Relaxed structures: KTlSe3

In KTlSe3, one Tl atom in 8 was replaced by Zn or Sn. All runs used one cell of 40 atoms, in which the atoms and the lattice relaxed.

KTlSe3 (Cmc21), relaxed in r2SCAN:
{"group": "Cmc2_1", "cell": {"a": 7.608, "b": 10.51, "c": 7.58}, "sites": [["K", "4a", 0, 0.0958, 0.0009], ["Se", "4a", 0, 0.2143, 0.4375], ["Se", "8b", 0.2428, 0.1609, 0.6253], ["Tl", "4a", 0, 0.4196, 0.8059]]}

KTlSe3 (Cmc21), relaxed in PBEsol:
{"group": "Cmc2_1", "cell": {"a": 7.389, "b": 10.34, "c": 7.344}, "sites": [["K", "4a", 0, 0.0899, 0.9981], ["Se", "4a", 0, 0.2215, 0.4289], ["Se", "8b", 0.2498, 0.1654, 0.6309], ["Tl", "4a", 0, 0.4203, 0.8062]]}

Zn substituting for Tl in KTlSe3 (Cmc21), 1 in 8, relaxed in r2SCAN:
40
Lattice="-7.6529 0.0699 -7.6289 7.6529 0.0699 -7.6289 0 -10.2071 -7.5281" pbc="T T T"
K -0.163 -9.097 -18.948
Zn 3.826 -10.026 -18.779
Tl 0.003 -5.767 -17.529
Se -1.816 -8.453 -16.125
Se 1.917 -8.534 -16.133
K -0.025 -0.861 -15.183
K -3.826 -6.004 -15.142
K 3.826 -6.006 -15.086
Se 0.047 -7.892 -14.699
Tl -3.826 -9.421 -14.085
Tl 3.826 -9.543 -13.884
Tl -0.143 -4.34 -13.712
Se -5.703 -6.888 -12.311
Se -1.95 -6.888 -12.311
Se 1.963 -6.595 -12.285
Se 5.689 -6.595 -12.285
Se -1.726 -1.696 -12.297
Se 2.007 -1.246 -12.125
K 0.163 -9.167 -11.319
K -3.826 -4.171 -11.343
K 3.826 -3.893 -11.283
Se -3.826 -7.584 -10.885
Se 3.826 -7.247 -10.928
Se 0.114 -2.106 -10.794
Tl -3.826 -0.693 -10.096
Tl -0.003 -5.836 -9.9
Se -1.917 -8.604 -8.504
Se 1.816 -8.523 -8.496
Se -5.712 -3.451 -8.453
Se -1.941 -3.451 -8.453
Se 1.935 -3.498 -8.477
Se 5.718 -3.498 -8.477
K 0.025 -0.931 -7.555
Se 3.826 -2.831 -7.163
Se -3.826 -2.732 -7.155
Se -0.047 -7.962 -7.07
Tl 0.143 -4.41 -6.083
Se 1.726 -1.766 -4.668
Se -2.007 -1.316 -4.496
Se -0.114 -2.176 -3.165

Zn substituting for Tl in KTlSe3 (Cmc21), 1 in 8, relaxed in PBEsol:
40
Lattice="-7.416 0.1256 -7.3397 7.416 0.1256 -7.3397 0 -10.0883 -7.167" pbc="T T T"
K -0.136 -8.952 -18.193
Zn 3.708 -9.827 -17.42
Tl -0.013 -5.663 -16.805
Se 1.971 -8.398 -15.602
Se -1.809 -8.252 -15.535
K -3.708 -5.803 -14.567
K 0.039 -0.705 -14.563
K 3.708 -5.832 -14.542
Se 0.063 -7.726 -14.067
Tl -3.708 -9.19 -13.306
Tl 3.708 -9.368 -13.216
Tl -0.144 -4.162 -13.107
Se -5.591 -6.744 -11.914
Se -1.825 -6.744 -11.914
Se 1.856 -6.542 -11.873
Se 5.56 -6.542 -11.873
Se -1.737 -1.595 -11.884
Se 2.04 -1.148 -11.537
K 0.136 -9.077 -10.853
K -3.708 -4.05 -10.904
K 3.708 -3.865 -10.903
Se 3.708 -7.193 -10.457
Se -3.708 -7.362 -10.398
Se 0.1 -2.058 -10.306
Tl -3.708 -0.617 -9.639
Tl 0.013 -5.789 -9.465
Se -1.971 -8.523 -8.262
Se 1.809 -8.378 -8.196
Se 1.803 -3.383 -8.22
Se 5.613 -3.383 -8.22
Se -5.587 -3.369 -8.135
Se -1.829 -3.369 -8.135
K -0.039 -0.831 -7.223
Se 3.708 -2.712 -6.875
Se -3.708 -2.616 -6.811
Se -0.063 -7.852 -6.728
Tl 0.144 -4.288 -5.768
Se 1.737 -1.721 -4.544
Se -2.04 -1.274 -4.197
Se -0.1 -2.184 -2.967

Sn substituting for Tl in KTlSe3 (Cmc21), 1 in 8, relaxed in r2SCAN:
40
Lattice="-7.6392 -0.0004 -7.5574 7.6392 -0.0004 -7.5574 0 -10.399 -7.5577" pbc="T T T"
K -0.026 -9.404 -18.882
Tl -0.041 -5.988 -17.463
Se 1.87 -8.823 -16.09
Se -1.88 -8.661 -16.086
K -3.82 -6.102 -15.171
K 3.82 -6.249 -15.144
K 0.124 -0.975 -15.074
Se 0.028 -8.147 -14.691
Tl 3.82 -9.714 -13.745
Tl -3.82 -9.479 -13.657
Tl -0.143 -4.437 -13.655
Se -5.686 -6.868 -12.274
Se -1.953 -6.868 -12.274
Se 1.939 -6.9 -12.33
Se 5.701 -6.9 -12.33
Se -1.775 -1.799 -12.331
Se 2.023 -1.556 -12.035
K 3.82 -4.304 -11.509
K 0.026 -9.404 -11.325
K -3.82 -4.218 -11.25
Se -3.82 -7.471 -10.863
Se 3.82 -7.469 -10.927
Se 0.051 -2.291 -10.79
Tl -3.82 -0.745 -9.955
Tl 0.041 -5.987 -9.905
Sn 3.82 -1.145 -9.844
Se 2.041 -3.265 -8.569
Se 5.598 -3.265 -8.569
Se -1.87 -8.823 -8.533
Se 1.88 -8.661 -8.529
Se -5.712 -3.561 -8.462
Se -1.927 -3.561 -8.462
K -0.124 -0.974 -7.516
Se -3.82 -2.878 -7.154
Se -0.028 -8.147 -7.133
Se 3.82 -2.871 -6.923
Tl 0.143 -4.437 -6.098
Se 1.775 -1.799 -4.774
Se -2.023 -1.556 -4.478
Se -0.051 -2.291 -3.232

Sn substituting for Tl in KTlSe3 (Cmc21), 1 in 8, relaxed in PBEsol:
40
Lattice="-7.4233 0.0097 -7.3415 7.4233 0.0097 -7.3415 0 -10.2209 -7.3278" pbc="T T T"
K -0.041 -9.277 -18.323
Tl -0.06 -5.857 -16.952
Se 1.894 -8.668 -15.669
Se -1.872 -8.453 -15.66
K 3.712 -6.088 -14.695
K -3.712 -5.922 -14.688
K 0.125 -0.894 -14.612
Se 0.054 -7.939 -14.23
Tl 3.712 -9.507 -13.267
Tl -3.712 -9.316 -13.234
Tl -0.137 -4.333 -13.249
Se 1.84 -6.799 -12.016
Se 5.583 -6.799 -12.016
Se -1.817 -1.773 -12.012
Se -5.571 -6.797 -11.948
Se -1.853 -6.797 -11.948
Se 1.952 -1.557 -11.772
K 3.712 -4.236 -11.147
K 0.041 -9.287 -10.981
K -3.712 -4.207 -10.909
Se -3.712 -7.433 -10.474
Se 3.712 -7.366 -10.54
Se 0.025 -2.297 -10.412
Tl 0.06 -5.867 -9.611
Tl -3.712 -0.724 -9.641
Sn 3.712 -1.083 -9.549
Se 1.936 -3.173 -8.371
Se 5.488 -3.173 -8.371
Se -1.894 -8.677 -8.327
Se 1.872 -8.463 -8.319
Se -5.604 -3.471 -8.255
Se -1.82 -3.471 -8.255
K -0.125 -0.903 -7.27
Se -0.054 -7.949 -6.889
Se -3.712 -2.762 -6.907
Se 3.712 -2.729 -6.637
Tl 0.137 -4.342 -5.908
Se 1.817 -1.783 -4.67
Se -1.952 -1.567 -4.431
Se -0.025 -2.307 -3.071
